Relaxed surfaces of TiMnSi2 (Pbam)

Miller indices refer to the conventional cell with roughly a = 8.7 Å, b = 9.5 Å, c = 7.6 Å. A slab's termination, or an adsorbate's site, needn't be the most stable one. Unless it was free, the lattice is the bulk crystal's, which may come from another functional.

A (110) slab (24 Mn, 48 Si and 24 Ti atoms), relaxed in r2SCAN:
96
Lattice="7.7388 0 0 0 12.8091 0 0 0 26.4154" pbc="T T F"
Si 0 2.272 7.251
Si 0 8.828 7.669
Mn 1.817 0.754 7.777
Mn 5.921 0.754 7.777
Si 3.869 2.061 7.789
Si 2.638 6.104 7.756
Si 5.101 6.104 7.756
Ti 1.87 10.564 7.751
Ti 5.869 10.564 7.751
Ti 0 6.059 7.892
Si 3.869 8.88 8.059
Ti 1.836 3.627 8.309
Ti 5.903 3.627 8.309
Si 0 12.126 8.489
Si 3.869 12.199 8.482
Mn 1.857 8.07 8.867
Mn 5.882 8.07 8.867
Si 3.869 4.485 9.819
Ti 0 1.654 9.916
Si 2.643 1.662 9.938
Si 5.095 1.662 9.938
Si 0 4.363 9.907
Mn 1.899 12.2 9.962
Mn 5.839 12.2 9.962
Mn 1.885 5.858 10.067
Mn 5.854 5.858 10.067
Si 3.869 7.224 10.057
Si 2.677 9.93 10.134
Si 5.062 9.93 10.134
Ti 0 9.971 10.087
Si 0 7.295 10.2
Mn 1.92 3.572 11.098
Mn 5.819 3.572 11.098
Si 3.869 12.243 11.381
Si 0 12.255 11.445
Ti 1.871 8.035 11.839
Ti 5.868 8.035 11.839
Mn 1.909 10.951 12.136
Mn 5.83 10.951 12.136
Si 0 2.933 12.2
Si 3.869 2.947 12.17
Ti 0 5.536 12.283
Si 2.691 5.515 12.282
Si 5.048 5.515 12.282
Ti 1.862 0.991 12.392
Ti 5.877 0.991 12.392
Si 0 9.779 12.679
Si 3.869 9.836 12.716
Si 3.869 7.614 13.699
Si 0 7.67 13.736
Ti 1.862 3.649 14.023
Ti 5.877 3.649 14.023
Ti 0 11.913 14.133
Si 2.691 11.934 14.133
Si 5.048 11.934 14.133
Si 0 1.707 14.215
Si 3.869 1.693 14.245
Mn 1.909 6.498 14.279
Mn 5.83 6.498 14.279
Ti 1.871 9.414 14.576
Ti 5.868 9.414 14.576
Si 0 5.194 14.971
Si 3.869 5.206 15.035
Mn 1.92 1.068 15.317
Mn 5.819 1.068 15.317
Si 0 10.154 16.215
Ti 0 7.478 16.329
Si 2.677 7.52 16.281
Si 5.062 7.52 16.281
Mn 1.885 11.591 16.348
Mn 5.854 11.591 16.348
Si 3.869 10.225 16.358
Si 0 0.277 16.508
Ti 0 2.986 16.499
Si 2.643 2.978 16.477
Si 5.095 2.978 16.477
Mn 1.899 5.25 16.453
Mn 5.839 5.25 16.453
Si 3.869 0.155 16.596
Mn 1.857 9.379 17.549
Mn 5.882 9.379 17.549
Si 0 5.324 17.927
Si 3.869 5.25 17.934
Ti 1.836 1.013 18.107
Ti 5.903 1.013 18.107
Si 3.869 8.57 18.356
Ti 0 11.39 18.523
Si 3.869 2.579 18.627
Mn 1.817 3.886 18.638
Mn 5.921 3.886 18.638
Ti 1.87 6.885 18.664
Ti 5.869 6.885 18.664
Si 0 8.622 18.746
Si 2.638 11.345 18.66
Si 5.101 11.345 18.66
Si 0 2.369 19.164

A (100) slab (24 Mn, 48 Si and 24 Ti atoms), relaxed in r2SCAN:
96
Lattice="7.7388 0 0 0 9.4641 0 0 0 30.6025" pbc="T T F"
Si 2.627 1.712 7.32
Si 5.113 1.713 7.319
Ti 0.001 1.708 7.5
Ti 1.853 4.13 7.563
Ti 5.887 4.13 7.563
Si 0.001 8.462 7.662
Si 3.87 8.882 7.922
Mn 2.023 7.107 7.991
Mn 5.717 7.108 7.991
Si 3.87 5.596 8.138
Si 0.001 5.856 8.252
Mn 1.841 0.027 8.786
Mn 5.9 0.027 8.785
Si 3.87 3.503 9.216
Si 0.001 3.625 9.218
Mn 1.904 2.376 9.574
Mn 5.836 2.376 9.574
Si 3.87 0.96 9.92
Si 0.001 0.98 9.998
Ti 0.001 7.736 10.235
Ti 1.862 5.206 10.277
Ti 5.878 5.206 10.277
Si 2.683 7.795 10.262
Si 5.058 7.795 10.262
Ti 1.882 0.447 11.681
Ti 5.858 0.448 11.681
Ti 0 3.029 11.715
Si 2.687 3.027 11.694
Si 5.053 3.027 11.694
Si 3.87 5.619 12.048
Si 0 5.699 12.024
Mn 1.913 7.116 12.395
Mn 5.826 7.116 12.395
Si 0 8.331 12.787
Si 3.87 8.284 12.821
Mn 1.882 4.736 13.145
Mn 5.858 4.736 13.145
Si 0 1.131 13.482
Si 3.87 1.167 13.507
Mn 1.91 2.358 13.882
Mn 5.83 2.358 13.881
Si 3.869 3.826 14.19
Si 0 3.773 14.263
Ti 0 6.449 14.591
Si 2.688 6.462 14.584
Si 5.051 6.461 14.583
Ti 1.858 9.029 14.617
Ti 5.881 9.029 14.617
Ti 0 1.717 16.011
Si 2.688 1.729 16.019
Si 5.051 1.729 16.019
Ti 1.858 4.297 15.985
Ti 5.881 4.297 15.985
Si 0 8.505 16.339
Si 3.869 8.558 16.413
Mn 1.909 7.09 16.721
Mn 5.829 7.09 16.721
Si 0 5.863 17.121
Si 3.869 5.899 17.096
Mn 1.881 0.004 17.458
Mn 5.857 0.004 17.458
Si 0 3.599 17.816
Si 3.869 3.552 17.781
Mn 1.913 2.384 18.207
Mn 5.825 2.383 18.208
Si 3.869 0.887 18.555
Si 0 0.967 18.578
Ti 1.88 5.18 18.922
Ti 5.857 5.179 18.921
Ti 0 7.761 18.887
Si 2.686 7.759 18.909
Si 5.052 7.759 18.909
Ti 1.861 0.474 20.325
Ti 5.877 0.474 20.325
Si 2.681 3.063 20.34
Si 5.056 3.063 20.341
Ti 7.738 3.004 20.367
Si 7.738 5.712 20.604
Si 3.868 5.692 20.683
Mn 1.903 7.108 21.028
Mn 5.834 7.108 21.028
Si 3.869 8.235 21.386
Si -0.001 8.357 21.384
Mn 1.839 4.76 21.818
Mn 5.898 4.759 21.817
Si -0.001 1.124 22.35
Si 3.869 0.864 22.464
Mn 2.021 2.376 22.612
Mn 5.716 2.375 22.612
Si 3.869 4.15 22.68
Si 7.738 3.73 22.94
Ti 1.852 8.862 23.039
Ti 5.885 8.862 23.04
Ti 7.737 6.44 23.102
Si 2.625 6.445 23.283
Si 5.111 6.444 23.282

A (010) slab (24 Mn, 48 Si and 24 Ti atoms), relaxed in r2SCAN:
96
Lattice="7.7388 0 0 0 8.6315 0 0 0 33.6283" pbc="T T F"
Mn 1.922 4.374 7.288
Ti 1.799 7.088 7.963
Ti 5.923 7.094 7.986
Si 7.725 0.205 8.267
Si 7.726 5.334 8.342
Si 3.836 5.499 8.451
Si 3.865 8.579 8.67
Si 2.649 2.821 9.019
Ti 0.004 2.809 9.115
Si 5.037 2.865 9.132
Mn 1.849 0.657 9.638
Mn 5.867 0.699 9.626
Mn 5.812 5.019 9.651
Mn 1.908 5.036 9.823
Si 2.677 7.149 10.423
Si 5.08 7.141 10.43
Ti 0.003 7.16 10.373
Si 3.896 4.595 10.898
Si 7.695 4.63 10.94
Si 3.879 1.074 11.063
Si 7.734 1.099 11.125
Ti 1.865 2.826 11.61
Ti 5.881 2.821 11.664
Mn 1.891 0.009 12.083
Mn 5.85 0.006 12.08
Ti 1.857 5.78 12.525
Ti 5.882 5.77 12.549
Si 3.868 7.56 13.009
Si 0 7.511 13.051
Si 0.002 3.973 13.215
Si 3.877 3.968 13.252
Si 5.042 1.445 13.811
Ti 7.732 1.445 13.793
Si 2.687 1.453 13.809
Mn 1.913 3.588 14.425
Mn 5.832 3.576 14.438
Mn 1.91 7.9 14.46
Mn 5.827 7.9 14.457
Ti 0 5.766 15.108
Si 2.689 5.766 15.094
Si 5.05 5.764 15.095
Si 3.87 8.267 15.653
Si 7.737 8.295 15.682
Si 0.003 3.198 15.838
Si 3.87 3.262 15.889
Ti 1.862 1.474 16.37
Ti 5.877 1.479 16.37
Mn 1.88 4.314 16.812
Mn 5.859 4.317 16.816
Ti 1.861 7.152 17.258
Ti 5.877 7.157 17.258
Si 3.869 5.37 17.739
Si 7.735 5.433 17.79
Si 0.002 0.336 17.946
Si 3.869 0.365 17.975
Ti 0.001 2.866 18.519
Si 2.689 2.868 18.533
Si 5.05 2.866 18.534
Mn 1.912 0.732 19.171
Mn 5.829 0.732 19.167
Mn 5.825 5.044 19.203
Mn 1.907 5.055 19.19
Ti 0.006 7.187 19.835
Si 2.697 7.186 19.817
Si 5.052 7.179 19.818
Si 3.862 4.664 20.376
Si 7.737 4.658 20.413
Si 0 1.12 20.577
Si 3.871 1.071 20.618
Ti 1.857 2.862 21.078
Ti 5.881 2.851 21.103
Mn 1.889 8.625 21.548
Mn 5.847 8.623 21.545
Ti 1.858 5.811 21.964
Ti 5.874 5.805 22.018
Si 0.004 7.532 22.502
Si 3.86 7.557 22.565
Si 0.043 4.002 22.688
Si 3.843 4.037 22.73
Si 2.659 1.49 23.198
Si 5.062 1.483 23.205
Ti 7.736 1.472 23.255
Mn 5.831 3.595 23.804
Mn 1.926 3.613 23.977
Mn 1.872 7.932 24.002
Mn 5.889 7.974 23.99
Si 2.702 5.766 24.496
Ti 7.735 5.822 24.513
Si 5.09 5.811 24.609
Si 3.874 0.052 24.958
Si 3.903 3.132 25.177
Si 0.013 3.297 25.286
Si 0.014 8.426 25.361
Ti 1.816 1.537 25.642
Ti 5.94 1.544 25.664
Mn 5.817 4.258 26.34

A (001) slab (24 Mn, 48 Si and 24 Ti atoms), relaxed in r2SCAN with the first 36 atoms held:
96
Lattice="8.6315 0 0 0 9.4641 0 0 0 28.9974" pbc="T T F"
Mn 0 0 13.103
Ti 5.793 0.438 13.082
Mn 3.585 2.348 13.13
Mn 7.901 2.384 13.13
Ti 1.478 4.294 13.082
Mn 4.316 4.732 13.103
Ti 7.154 5.17 13.082
Mn 0.731 7.08 13.13
Mn 5.047 7.116 13.13
Ti 2.838 9.026 13.082
Si 1.448 1.725 13.909
Si 5.764 3.007 13.909
Si 2.867 6.457 13.909
Si 7.183 7.739 13.909
Si 7.576 0.928 15.089
Si 3.963 1.166 15.089
Si 8.279 3.566 15.089
Si 3.26 3.805 15.089
Si 5.371 5.66 15.089
Si 0.353 5.898 15.089
Si 4.668 8.298 15.089
Si 1.055 8.537 15.089
Si 1.448 1.725 16.269
Si 5.764 3.007 16.269
Si 2.867 6.457 16.269
Si 7.183 7.739 16.269
Mn 3.585 2.348 17.047
Mn 7.901 2.384 17.047
Mn 0.731 7.08 17.047
Mn 5.047 7.116 17.047
Mn 0 0 17.075
Ti 5.793 0.438 17.095
Ti 1.478 4.294 17.095
Mn 4.316 4.732 17.075
Ti 7.154 5.17 17.095
Ti 2.838 9.026 17.095
Si 3.424 0.811 7.241
Si 7.733 3.928 7.241
Si 0.899 5.536 7.241
Si 5.207 8.653 7.241
Si 7.488 0.523 7.385
Si 3.166 4.213 7.383
Si 5.465 5.251 7.383
Si 1.143 8.941 7.385
Si 1.396 1.69 8.613
Si 5.712 3.041 8.611
Si 2.919 6.423 8.611
Si 7.235 7.774 8.613
Mn 3.534 2.37 9.131
Mn 7.851 2.363 9.129
Mn 0.781 7.101 9.129
Mn 5.097 7.094 9.131
Mn 0 0 9.435
Mn 4.316 4.732 9.43
Ti 5.779 0.495 9.459
Ti 1.463 4.235 9.461
Ti 7.169 5.229 9.461
Ti 2.852 8.969 9.459
Si 7.515 1.021 11.234
Si 3.956 1.152 11.192
Si 8.271 3.579 11.192
Si 3.2 3.712 11.234
Si 5.431 5.752 11.234
Si 0.36 5.885 11.192
Si 4.675 8.312 11.192
Si 1.117 8.443 11.234
Ti 1.44 1.678 11.262
Ti 5.755 3.055 11.26
Ti 2.876 6.41 11.26
Ti 7.192 7.786 11.262
Ti 1.454 1.705 18.912
Ti 5.769 3.027 18.912
Ti 2.862 6.437 18.912
Ti 7.178 7.759 18.912
Si 7.542 0.983 18.957
Si 3.99 1.129 18.961
Si 8.305 3.603 18.961
Si 3.226 3.749 18.957
Si 5.406 5.715 18.957
Si 0.326 5.861 18.961
Si 4.642 8.335 18.961
Si 1.09 8.481 18.957
Ti 5.841 0.451 20.746
Ti 1.525 4.281 20.746
Ti 7.107 5.183 20.746
Ti 2.791 9.013 20.746
Mn 0 0 20.887
Mn 4.316 4.732 20.887
Mn 3.629 2.32 20.951
Mn 7.945 2.412 20.951
Mn 0.686 7.052 20.951
Mn 5.002 7.144 20.951
Si 1.48 1.713 21.627
Si 5.796 3.019 21.627
Si 2.836 6.445 21.627
Si 7.151 7.751 21.627

A (021) slab (36 Mn, 72 Si and 36 Ti atoms), relaxed in r2SCAN:
144
Lattice="8.6315 0 0 0 18.1418 0 0 0 26.6732" pbc="T T F"
Si 2.838 5.905 7.42
Si 1.478 14.976 7.42
Si 0.265 2.886 7.986
Si 4.051 11.957 7.986
Ti 1.427 0.638 8.138
Si 5.415 2.947 8.073
Mn 5.015 5.359 8.14
Ti 2.889 9.709 8.138
Si 7.533 12.019 8.073
Mn 7.932 14.43 8.14
Mn 4.217 0.829 8.192
Mn 0.697 5.26 8.187
Mn 0.099 9.901 8.192
Mn 3.619 14.331 8.187
Si 4.612 7.679 8.308
Si 8.336 16.75 8.308
Si 7.175 6.234 8.436
Si 1.215 7.623 8.392
Si 5.773 15.304 8.437
Si 3.1 16.694 8.391
Ti 7.155 1.118 8.746
Ti 2.815 3.377 8.698
Ti 5.792 10.189 8.746
Ti 1.501 12.447 8.697
Ti 7.199 3.971 9.764
Ti 5.748 13.041 9.764
Ti 2.863 6.29 10.066
Ti 1.452 15.361 10.066
Si 2.873 1.149 10.227
Mn 0.691 2.044 10.225
Si 7.505 8.756 10.202
Si 1.443 10.22 10.227
Mn 3.625 11.114 10.225
Si 5.443 17.827 10.202
Mn 5.048 2.07 10.332
Si 4.653 4.344 10.295
Mn 0 6.592 10.274
Mn 7.899 11.141 10.332
Si 8.294 13.415 10.295
Mn 4.315 15.663 10.274
Si 4.046 8.814 10.385
Si 0.27 17.884 10.385
Si 1.089 4.437 10.474
Si 3.227 13.508 10.474
Ti 5.795 6.748 10.709
Ti 7.152 15.819 10.709
Si 7.176 1.76 11.293
Si 5.771 10.831 11.293
Si 1.451 8.148 11.381
Si 2.865 17.219 11.381
Ti 2.831 3.159 11.906
Ti 1.485 12.23 11.906
Si 7.536 5.443 12.101
Si 5.411 14.514 12.101
Mn 0.003 3.328 12.29
Si 4.007 5.516 12.283
Mn 7.906 7.797 12.348
Mn 4.312 12.399 12.29
Si 0.309 14.587 12.283
Mn 5.042 16.868 12.348
Si 4.643 1.017 12.353
Mn 3.574 7.785 12.367
Si 8.304 10.088 12.353
Mn 0.742 16.856 12.367
Si 1.055 1.15 12.521
Si 5.766 8.772 12.488
Si 3.261 10.221 12.521
Si 7.182 17.843 12.488
Ti 5.803 3.58 12.645
Ti 7.144 12.651 12.645
Ti 1.467 5.85 12.775
Ti 2.849 14.921 12.775
Ti 5.783 6.493 13.898
Ti 7.165 15.564 13.898
Ti 1.488 8.763 14.028
Ti 2.828 17.834 14.028
Si 7.577 2.122 14.152
Si 1.45 3.571 14.185
Si 5.37 11.193 14.152
Si 2.866 12.642 14.185
Si 3.988 2.255 14.32
Mn 3.59 4.546 14.325
Mn 7.889 4.558 14.307
Si 0.328 11.326 14.32
Mn 0.726 13.617 14.325
Mn 5.058 13.629 14.306
Si 8.323 6.827 14.39
Mn 4.319 9.015 14.383
Si 4.624 15.898 14.391
Mn 8.628 18.086 14.383
Si 3.22 6.9 14.572
Si 1.095 15.971 14.572
Ti 5.8 0.113 14.768
Ti 7.147 9.184 14.768
Si 5.767 4.195 15.293
Si 7.18 13.266 15.293
Si 1.455 1.512 15.38
Si 2.86 10.583 15.381
Ti 1.48 5.595 15.965
Ti 2.836 14.666 15.965
Si 5.404 7.906 16.199
Si 7.543 16.977 16.199
Mn 3.584 1.202 16.341
Si 8.362 3.529 16.289
Mn 0.732 10.273 16.341
Si 4.586 12.6 16.289
Mn 7.941 1.229 16.448
Si 5.758 2.123 16.446
Mn 4.316 5.751 16.399
Si 0.338 7.999 16.378
Mn 5.007 10.299 16.448
Si 7.189 11.194 16.446
Mn 0 14.822 16.399
Si 3.978 17.07 16.378
Si 3.189 3.587 16.471
Si 1.127 12.658 16.471
Ti 7.179 6.053 16.607
Ti 5.768 15.124 16.607
Ti 2.883 8.372 16.91
Ti 1.433 17.443 16.909
Ti 1.477 2.154 17.927
Ti 2.839 11.225 17.927
Ti 7.13 8.966 17.975
Ti 5.817 18.037 17.976
Si 2.859 6.109 18.237
Si 1.457 15.181 18.236
Si 5.531 4.72 18.282
Si 7.416 13.791 18.282
Si 0.297 4.664 18.365
Si 4.02 13.735 18.365
Mn 4.415 2.442 18.481
Ti 7.205 2.634 18.535
Mn 0.699 6.984 18.533
Mn 5.012 7.083 18.486
Mn 8.533 11.514 18.481
Ti 5.742 11.705 18.535
Mn 3.617 16.055 18.533
Mn 7.935 16.154 18.486
Si 3.217 0.324 18.6
Si 1.099 9.396 18.601
Si 8.367 0.386 18.687
Si 4.58 9.457 18.688
Si 7.153 6.438 19.253
Si 5.794 15.509 19.254

A (210) slab (36 Mn, 72 Si and 36 Ti atoms, net moment 0.9 μB), relaxed in r2SCAN with the first 58 atoms held:
144
Lattice="7.7388 0 0 0 20.8034 0 0 0 27.5086" pbc="T T F"
Ti 1.863 8.898 11.668
Ti 5.876 8.898 11.668
Si 3.869 17.882 11.85
Si 0 2.233 11.858
Si 3.869 2.3 11.893
Si 0 17.865 11.923
Mn 1.911 6.054 12.144
Mn 5.828 6.054 12.144
Mn 1.911 16.422 12.159
Mn 5.828 16.422 12.159
Si 0 15.152 12.299
Si 3.869 15.19 12.305
Mn 1.883 3.581 12.468
Mn 5.856 3.581 12.468
Si 0 12.814 12.638
Si 3.869 12.776 12.631
Mn 1.911 1.109 12.792
Mn 5.828 1.109 12.792
Mn 1.911 11.544 12.777
Mn 5.828 11.544 12.777
Si 3.869 4.863 13.044
Si 0 10.101 13.014
Si 0 4.929 13.079
Si 3.869 10.084 13.087
Ti 1.863 19.068 13.269
Ti 5.876 19.068 13.269
Si 3.869 0.191 13.627
Si 0 0.171 13.66
Ti 0 7.523 13.816
Si 2.689 7.507 13.83
Si 5.05 7.507 13.83
Ti 1.863 14.198 13.994
Ti 5.876 14.198 13.994
Mn 1.883 9.677 14.432
Mn 5.856 9.677 14.432
Ti 0 16.722 14.365
Si 2.689 16.743 14.361
Si 5.05 16.743 14.361
Ti 0 2.633 14.499
Si 2.689 2.612 14.502
Si 5.05 2.612 14.502
Ti 1.863 5.157 14.869
Ti 5.876 5.157 14.869
Ti 0 11.832 15.047
Si 2.689 11.848 15.033
Si 5.05 11.848 15.033
Si 0 19.184 15.203
Si 3.869 19.164 15.236
Ti 1.863 0.287 15.594
Ti 5.876 0.287 15.594
Si 0 9.254 15.85
Si 3.869 9.271 15.777
Si 0 14.426 15.785
Si 3.869 14.492 15.82
Mn 1.911 7.811 16.086
Mn 5.828 7.811 16.086
Mn 1.911 18.246 16.071
Mn 5.828 18.246 16.071
Si 0 15.707 7.259
Si 3.87 15.89 7.647
Si 7.737 10.563 7.914
Ti 1.792 17.401 7.858
Ti 5.947 17.401 7.858
Si 3.869 11.018 8.197
Mn 1.907 14.762 8.225
Mn 5.832 14.763 8.225
Mn 1.8 12.152 8.471
Mn 5.937 12.153 8.47
Si 0.002 0.741 8.687
Mn 1.972 9.645 8.815
Mn 5.763 9.65 8.813
Si 3.87 13.499 8.823
Mn 2.004 20.2 8.766
Mn 5.74 20.201 8.766
Si 0 13.632 8.977
Si 0 18.833 8.96
Si 3.87 18.522 9.124
Si 3.872 0.857 9.216
Si 7.735 8.666 9.571
Ti 1.931 6.866 9.663
Ti 5.803 6.866 9.66
Si 3.87 8.559 9.655
Ti 0.001 16.177 9.909
Si 2.675 16.123 9.958
Si 5.065 16.123 9.959
Ti 1.744 1.948 10.116
Ti 5.998 1.947 10.119
Si 2.656 4.476 10.359
Si 5.114 4.475 10.361
Ti 0.024 4.496 10.488
Mn 1.874 18.303 10.476
Mn 5.864 18.302 10.478
Ti 0.002 11.22 10.559
Si 2.682 11.205 10.557
Si 5.059 11.206 10.554
Ti 1.841 13.76 10.918
Ti 5.898 13.759 10.919
Ti 7.735 20.426 11.118
Si 2.662 20.453 11.127
Si 5.073 20.451 11.127
Si 7.737 7.009 11.315
Si 3.87 7.05 11.496
Si 0 6.543 16.239
Mn 1.884 15.74 16.361
Mn 5.855 15.74 16.36
Si 3.869 6.614 16.456
Si 0 4.207 16.572
Mn 1.915 2.929 16.7
Mn 5.824 2.929 16.699
Si 3.869 4.223 16.695
Mn 1.857 13.262 16.816
Mn 5.882 13.262 16.816
Si 0 1.491 16.956
Si 3.87 1.528 17.013
Si 3.869 16.971 16.997
Si 0 17.1 16.969
Ti 1.869 10.407 17.15
Ti 5.87 10.407 17.15
Si 3.87 12.207 17.297
Si 0 12.125 17.725
Si 2.633 19.72 17.749
Si 5.107 19.721 17.749
Ti 0 19.693 17.754
Ti 1.805 5.607 17.864
Ti 5.934 5.607 17.864
Ti 0 8.153 18.229
Mn 1.889 1.121 18.421
Mn 5.85 1.121 18.421
Si 2.615 8.105 18.419
Si 5.124 8.105 18.419
Ti -0.001 14.843 18.365
Si 2.638 14.796 18.474
Si 5.099 14.796 18.472
Ti 1.829 17.324 18.709
Ti 5.91 17.324 18.709
Ti 0.001 3.242 18.916
Si 2.636 3.344 18.998
Si 5.104 3.345 18.998
Si 3.869 0.498 19.465
Si 3.87 18.616 19.704
Si 0 0.71 19.761
Si 0 18.324 20.139
Mn 1.813 19.909 20.085
Mn 5.925 19.91 20.085
